Relaxed surfaces of BaAlGe (P-6m2)

Miller indices refer to the conventional cell with roughly a = 4.3 Å, c = 5.2 Å. A slab's termination, or an adsorbate's site, needn't be the most stable one. Unless it was free, the lattice is the bulk crystal's, which may come from another functional.

A (10-11) slab (5 Al, 5 Ba and 5 Ge atoms), relaxed in r2SCAN with the first 3 atoms held:
15
Lattice="4.3525 0 0 2.1762 6.4277 0 0 0 29.0305" pbc="T T F"
Al 4.352 3.379 14.006
Ba 2.176 6.224 14.515
Ge 2.176 2.642 15.024
Al 2.176 1.774 8.057
Ba 4.352 4.482 8.221
Ge 4.352 0.77 8.977
Al 2.176 5.534 10.889
Ba 2.176 2.014 11.482
Ge 4.352 4.872 11.985
Al 2.176 1.127 17.053
Ba 4.352 3.981 17.514
Ge 4.352 0.459 18.128
Al 2.176 5.218 20.053
Ba 2.176 1.696 20.801
Ge 4.352 4.335 20.937

A (11-22) slab (18 Al, 18 Ba and 18 Ge atoms), relaxed in r2SCAN with the first 24 atoms held:
54
Lattice="6.7861 0 0 0 15.0774 0 0 0 30.827" pbc="T T F"
Ge 5.992 2.513 12.909
Ba 2.599 3.769 12.909
Al 5.992 5.026 12.909
Ge 5.992 10.052 12.909
Ba 2.599 11.308 12.909
Al 5.992 12.565 12.909
Ba 1.203 0 14.579
Al 4.596 1.256 14.579
Ge 4.596 6.282 14.579
Ba 1.203 7.539 14.579
Al 4.596 8.795 14.579
Ge 4.596 13.821 14.579
Ge 3.2 2.513 16.248
Ba 6.593 3.769 16.248
Al 3.2 5.026 16.248
Ge 3.2 10.052 16.248
Ba 6.593 11.308 16.248
Al 3.2 12.565 16.248
Ba 5.197 0 17.918
Al 1.804 1.256 17.918
Ge 1.804 6.282 17.918
Ba 5.197 7.539 17.918
Al 1.804 8.795 17.918
Ge 1.804 13.821 17.918
Ba 0.256 15.058 7.858
Al 3.756 1.238 8.182
Ge 3.696 13.833 8.159
Ba 5.591 3.912 9.387
Ba 5.456 11.242 9.35
Ge 2.034 2.519 9.598
Al 2.121 12.54 9.628
Al 2.298 5.027 9.716
Ge 2.217 10.058 9.707
Ba 4.065 7.599 11.11
Al 0.581 1.265 11.215
Ge 0.572 13.812 11.207
Ba 4.007 0.029 11.329
Ge 0.67 6.271 11.273
Al 0.715 8.824 11.252
Ba 3.79 11.333 19.499
Ge 0.341 2.504 19.555
Al 0.292 5.058 19.576
Ge 0.438 10.041 19.62
Al 0.432 12.57 19.612
Ba 3.729 3.832 19.715
Al 5.5 1.259 21.109
Ge 5.576 6.287 21.123
Al 5.673 8.77 21.199
Ge 5.759 13.827 21.221
Ba 2.205 0.143 21.439
Ba 2.337 7.472 21.475
Al 4.042 12.545 22.644
Ge 4.099 10.064 22.67
Ba 0.752 11.289 22.969

A (0001) slab (3 Al, 3 Ba and 3 Ge atoms), relaxed in r2SCAN with the first 3 atoms held:
9
Lattice="4.3525 0 0 -2.1762 3.7694 0 0 0 28.8162" pbc="T T F"
Ge 2.176 1.256 13.106
Al 0 2.513 13.106
Ba 0 0 15.71
Al 0 2.513 7.716
Ge 2.176 1.256 8.038
Ba 0 0 10.43
Ge 2.176 1.256 18.07
Al 0 2.513 18.535
Ba 0 0 20.817

A (10-12) slab (7 Al, 7 Ba and 7 Ge atoms), relaxed in r2SCAN with the first 9 atoms held:
21
Lattice="4.3525 0 0 0 9.1619 0 0 0 30.0803" pbc="T T F"
Ba 0 2.959 12.184
Al 0 6.506 12.898
Ge 2.176 5.472 13.612
Ba 2.176 9.019 14.326
Al 2.176 3.404 15.04
Ge 0 2.37 15.754
Ba 0 5.917 16.468
Al 0 0.303 17.182
Ge 2.176 8.431 17.896
Ba 0 0.344 8.049
Al 0 3.854 8.805
Ge 2.176 2.621 9.425
Ba 2.176 6.152 10.071
Al 2.176 0.345 10.59
Ge 0 8.668 11.608
Ba 2.176 2.863 18.552
Al 2.176 6.393 19.353
Ge 0 5.345 19.955
Ba 0 8.847 21.044
Al 0 3.246 21.388
Ge 2.176 2.028 21.778
